Relaxed structures: P4/mmm Ba2Nb5O9(001) on P42/mnm ZnSb2O6(100)

5 cells of Ba2Nb5O9(001) on 2 of ZnSb2O6(100), with [2-10] along [001]; the film is strained by +0.2% and −0.2% in the plane and +0.2% along its normal. The learned potential PET-MAD placed the film on the substrate, for up to three pairs of terminations. DFT then relaxed up to 6 Å on each side of the interface, with the rest of the substrate held and the rest of the film rigid, and the same atoms of each slab alone.

The strained slab of P4/mmm Ba2Nb5O9(001) alone (10 Ba, 25 Nb and 45 O atoms), relaxed in r2SCAN+rVV10:
80
Lattice="0 9.299 0 -9.3351 0 0 0 0 24" pbc="T T F"
O -7.654 0.21 6.933
O -1.119 1.14 6.932
O -3.92 2.07 6.933
O -6.72 3 6.932
O -0.186 3.93 6.933
O -2.987 4.859 6.932
O -5.787 5.789 6.933
O -8.587 6.719 6.932
O -2.053 7.649 6.933
O -4.853 8.579 6.932
Nb -5.787 1.14 7.03
Nb -2.053 2.999 7.03
Nb -7.654 4.859 7.03
Nb -3.92 6.719 7.03
Nb -0.186 8.579 7.03
Nb -7.654 0.21 8.979
Nb -1.119 1.139 8.98
Nb -3.92 2.069 8.979
Nb -6.721 3 8.979
Nb -0.185 3.93 8.979
Nb -2.987 4.86 8.98
Nb -5.787 5.789 8.979
Nb -8.588 6.719 8.979
Nb -2.053 7.649 8.979
Nb -4.854 8.579 8.979
O -2.986 0.21 9.063
O -8.588 2.07 9.064
O -4.854 3.929 9.063
O -1.119 5.789 9.063
O -6.72 7.649 9.064
Nb -5.787 1.139 11.018
Nb -2.053 2.999 11.018
Nb -7.654 4.859 11.018
Nb -3.92 6.718 11.018
Nb -0.186 8.578 11.018
O -7.654 0.209 11.128
O -1.119 1.14 11.127
O -3.92 2.069 11.128
O -6.72 2.999 11.127
O -0.186 3.929 11.128
O -2.986 4.859 11.127
O -5.787 5.789 11.128
O -8.587 6.719 11.127
O -2.053 7.649 11.128
O -4.853 8.579 11.127
Ba -2.984 0.211 13.002
Ba -8.585 2.071 13.002
Ba -4.851 3.93 13.002
Ba -1.117 5.79 13.002
Ba -6.718 7.65 13.002
O -5.791 1.137 13.151
O -2.057 2.997 13.151
O -7.658 4.856 13.151
O -3.924 6.716 13.151
O -0.19 8.576 13.151
O -7.657 0.209 15.142
Nb -5.788 1.141 15.125
O -1.119 1.14 15.141
O -3.923 2.069 15.142
O -6.72 3 15.141
Nb -2.054 3 15.125
O -0.189 3.928 15.142
Nb -7.655 4.86 15.125
O -2.986 4.86 15.141
O -5.79 5.788 15.142
O -8.587 6.72 15.141
Nb -3.921 6.72 15.125
O -2.056 7.648 15.142
O -4.853 8.58 15.141
Nb -0.187 8.58 15.125
Ba -2.981 0.213 16.974
Ba -8.582 2.073 16.974
Ba -4.848 3.933 16.974
Ba -1.113 5.793 16.974
Ba -6.715 7.653 16.974
O -5.793 1.132 17.104
O -2.059 2.992 17.104
O -7.661 4.852 17.104
O -3.926 6.712 17.104
O -0.193 8.572 17.104

The interface (10 Ba, 25 Nb, 141 O, 32 Sb and 16 Zn atoms), relaxed in r2SCAN+rVV10:
224
Lattice="0 9.299 0 -9.3351 0 0 0 0 44.8" pbc="T T F"
O -6.393 2.947 6.783
O -1.725 2.947 6.783
O -6.387 6.352 6.784
O -1.719 6.352 6.784
O -6.223 0 6.945
O -1.555 0 6.945
Zn -6.763 4.65 7.622
Zn -2.095 4.65 7.622
Sb -6.948 1.566 7.932
Sb -2.281 1.566 7.932
Sb -6.947 7.731 7.932
Sb -2.28 7.731 7.932
O -8.048 0 8.647
O -3.381 0 8.647
O -8.093 3.003 8.726
O -3.426 3.003 8.726
O -8.093 6.295 8.724
O -3.425 6.295 8.724
O -5.669 1.577 9.396
O -1.002 1.577 9.396
O -5.625 4.65 9.35
O -0.957 4.65 9.35
O -5.67 7.724 9.397
O -1.003 7.724 9.397
Sb -4.685 3.098 10.231
Sb -0.017 3.098 10.231
Sb -4.685 6.203 10.23
Sb -0.017 6.203 10.23
Zn -9.304 0.002 10.284
Zn -4.637 0.002 10.284
O -8.449 4.651 11.102
O -3.781 4.651 11.102
O -8.39 1.612 11.153
O -3.723 1.612 11.153
O -8.39 7.689 11.152
O -3.722 7.689 11.152
O -6.107 0.001 11.708
O -1.44 0.001 11.708
O -6.064 3.051 11.665
O -1.397 3.051 11.665
O -6.064 6.248 11.666
O -1.396 6.248 11.666
Sb -7.001 1.559 12.583
Sb -2.334 1.559 12.583
Zn -7.001 4.65 12.583
Zn -2.334 4.65 12.583
Sb -7.001 7.74 12.583
Sb -2.334 7.74 12.583
O -7.886 0 13.467
O -3.218 0 13.467
O -7.931 3.04 13.513
O -3.264 3.04 13.513
O -7.931 6.259 13.513
O -3.264 6.259 13.513
O -5.598 1.609 13.986
O -0.93 1.609 13.986
O -5.552 4.65 14.032
O -0.885 4.65 14.032
O -5.598 7.689 13.986
O -0.93 7.689 13.986
Zn -4.668 0 14.916
Zn 0 0 14.916
Sb -4.668 3.091 14.916
Sb 0 3.091 14.916
Sb -4.668 6.208 14.916
Sb 0 6.208 14.916
O -8.405 1.609 15.846
O -3.737 1.609 15.846
O -8.45 4.65 15.801
O -3.783 4.65 15.801
O -8.405 7.689 15.846
O -3.737 7.689 15.846
O -6.071 3.04 16.32
O -1.404 3.04 16.32
O -6.071 6.259 16.32
O -1.404 6.259 16.32
O -6.117 0 16.366
O -1.449 0 16.366
Sb -7.001 1.559 17.25
Sb -2.334 1.559 17.25
Zn -7.001 4.65 17.25
Zn -2.334 4.65 17.25
Sb -7.001 7.74 17.25
Sb -2.334 7.74 17.25
O -7.886 0 18.135
O -3.218 0 18.135
O -7.931 3.04 18.18
O -3.264 3.04 18.18
O -7.931 6.259 18.18
O -3.264 6.259 18.18
O -5.598 1.609 18.654
O -0.93 1.609 18.654
O -5.552 4.65 18.699
O -0.885 4.65 18.699
O -5.598 7.689 18.654
O -0.93 7.689 18.654
Zn -4.668 0 19.584
Zn 0 0 19.584
Sb -4.668 3.091 19.584
Sb 0 3.091 19.584
Sb -4.668 6.208 19.584
Sb 0 6.208 19.584
O -8.431 1.621 20.539
O -3.725 1.614 20.494
O -8.452 4.649 20.492
O -3.784 4.646 20.486
O -8.388 7.684 20.503
O -3.766 7.691 20.509
O -6.136 0.083 20.989
O -6.084 3.042 21.021
O -1.396 3.056 20.981
O -6.061 6.238 20.983
O -1.432 6.26 20.982
O -1.473 9.222 20.97
Sb -2.267 1.514 21.836
Sb -6.926 7.778 21.846
Sb -2.393 7.713 21.934
Sb -7.048 1.591 21.967
Zn -7.026 4.62 21.971
Zn -2.34 4.68 21.954
O -3.249 0.032 22.727
O -3.172 2.974 22.833
O -7.838 6.316 22.85
O -7.89 9.269 22.753
O -3.368 6.325 22.931
O -8.025 2.945 23.033
O -0.984 1.421 23.299
O -0.989 7.668 23.343
O -5.639 7.868 23.3
O -5.644 1.63 23.409
O -5.65 4.587 23.416
O -0.95 4.723 23.38
Sb -4.566 3.204 24.126
Sb -9.265 6.15 24.123
Zn -9.259 9.175 24.112
Zn -4.592 0.112 24.166
Sb -4.743 6.407 24.449
Sb -0.165 2.903 24.49
O -3.584 4.588 25.099
O -8.415 4.751 25.204
O -3.829 8.081 25.326
O -8.651 1.179 25.448
O -8.981 7.453 25.511
O -4.457 2.046 25.648
Ba -6.664 1.626 26.983
Ba -2.756 3.571 27.255
Ba -0.728 9.073 27.275
Ba -8.033 5.68 27.48
Ba -4.315 7.474 27.679
O -3.132 0.83 27.904
O -8.899 2.936 27.866
O -5.213 4.73 27.866
O -1.494 6.439 27.861
O -6.945 8.342 27.85
O -8.044 0.904 29.709
Nb -3.468 0.962 29.708
Nb -9.089 2.811 29.685
O -4.29 2.762 29.745
Nb -5.359 4.635 29.702
Nb -1.605 6.467 29.711
O -8.938 7.472 29.727
Nb -7.205 8.402 29.701
O -5.189 0.016 29.788
O -1.47 1.9 29.817
O -7.08 3.751 29.818
O -3.347 5.58 29.817
O -6.182 6.479 29.828
O -2.439 8.286 29.812
O -0.565 4.636 29.854
O -3.312 0.922 31.742
O -7.079 8.39 31.728
Ba -6.21 1.865 31.76
O -8.904 2.768 31.75
Ba -2.46 3.716 31.777
O -5.187 4.624 31.755
Ba -8.06 5.575 31.776
O -1.446 6.502 31.761
Ba -4.323 7.432 31.775
Ba -0.603 9.295 31.754
O -8.02 0.923 33.74
O -1.487 1.852 33.742
O -4.286 2.783 33.74
O -7.088 3.712 33.742
O -0.552 4.642 33.74
O -3.354 5.572 33.742
O -6.153 6.502 33.74
O -8.955 7.432 33.742
O -2.419 8.362 33.74
O -5.221 9.292 33.742
Nb -3.353 0.923 33.849
Nb -8.954 2.783 33.849
Nb -5.22 4.643 33.849
Nb -1.486 6.503 33.849
Nb -7.087 8.363 33.849
O -6.154 1.852 35.802
O -2.42 3.711 35.802
O -8.021 5.571 35.802
O -4.287 7.431 35.802
O -0.553 9.291 35.802
Nb -8.016 0.916 35.91
Nb -1.486 1.853 35.913
Nb -4.282 2.776 35.91
Nb -7.087 3.713 35.913
Nb -0.548 4.636 35.91
Nb -3.353 5.573 35.913
Nb -6.149 6.495 35.91
Nb -8.954 7.432 35.913
Nb -2.415 8.355 35.91
Nb -5.22 9.292 35.913
Nb -3.35 0.931 37.85
Nb -8.951 2.791 37.85
Nb -5.217 4.65 37.85
Nb -1.482 6.51 37.85
Nb -7.084 8.37 37.85
O -8.02 0.926 37.968
O -1.488 1.855 37.965
O -4.286 2.785 37.968
O -7.089 3.715 37.965
O -0.552 4.645 37.968
O -3.355 5.575 37.965
O -6.153 6.505 37.968
O -8.956 7.435 37.965
O -2.419 8.365 37.968
O -5.222 9.295 37.965

The strained slab of P4/mmm Ba2Nb5O9(001) alone (10 Ba, 25 Nb and 45 O atoms), relaxed in r2SCAN+rVV10:
80
Lattice="0 9.299 0 -9.3351 0 0 0 0 24" pbc="T T F"
O -3.358 0.914 6.925
O -8.959 2.775 6.925
O -5.225 4.636 6.925
O -1.493 6.493 6.925
O -7.092 8.356 6.925
Ba -6.154 1.848 6.986
Ba -2.419 3.711 6.986
Ba -8.02 5.568 6.986
Ba -4.285 7.428 6.986
Ba -0.552 9.29 6.986
O -8.022 0.918 8.861
Nb -3.355 0.918 8.877
O -1.489 1.847 8.86
Nb -8.956 2.778 8.878
O -4.288 2.777 8.861
O -7.09 3.707 8.861
Nb -5.222 4.637 8.877
O -0.554 4.637 8.861
O -3.356 5.567 8.862
O -6.155 6.497 8.861
Nb -1.487 6.498 8.877
O -8.957 7.426 8.86
Nb -7.088 8.357 8.877
O -2.421 8.357 8.861
O -5.223 9.286 8.861
O -3.356 0.917 10.855
O -8.957 2.777 10.856
O -5.224 4.637 10.855
O -1.489 6.497 10.855
O -7.091 8.356 10.855
Ba -6.155 1.846 11.022
Ba -2.421 3.706 11.022
Ba -8.022 5.566 11.023
Ba -4.288 7.426 11.022
Ba -0.554 9.286 11.023
O -8.023 0.916 12.882
O -1.49 1.845 12.884
O -4.289 2.776 12.882
O -7.09 3.705 12.884
O -0.555 4.635 12.882
O -3.357 5.565 12.884
O -6.156 6.495 12.882
O -8.957 7.425 12.884
O -2.422 8.355 12.882
O -5.224 9.285 12.884
Nb -3.355 0.916 12.991
Nb -8.956 2.776 12.991
Nb -5.222 4.636 12.991
Nb -1.488 6.496 12.991
Nb -7.089 8.355 12.991
O -6.157 1.845 14.944
O -2.423 3.704 14.944
O -8.024 5.564 14.944
O -4.29 7.424 14.944
O -0.556 9.284 14.944
Nb -8.018 0.909 15.052
Nb -1.488 1.846 15.055
Nb -4.284 2.769 15.052
Nb -7.09 3.706 15.055
Nb -0.55 4.628 15.052
Nb -3.356 5.566 15.055
Nb -6.151 6.488 15.052
Nb -8.957 7.425 15.055
Nb -2.417 8.348 15.052
Nb -5.223 9.285 15.055
Nb -3.352 0.924 16.992
Nb -8.953 2.784 16.992
Nb -5.219 4.643 16.992
Nb -1.485 6.503 16.992
Nb -7.086 8.363 16.992
O -8.022 0.919 17.11
O -1.49 1.849 17.107
O -4.288 2.779 17.11
O -7.091 3.708 17.107
O -0.554 4.638 17.11
O -3.357 5.568 17.107
O -6.155 6.498 17.11
O -8.958 7.428 17.107
O -2.421 8.358 17.11
O -5.224 9.288 17.107
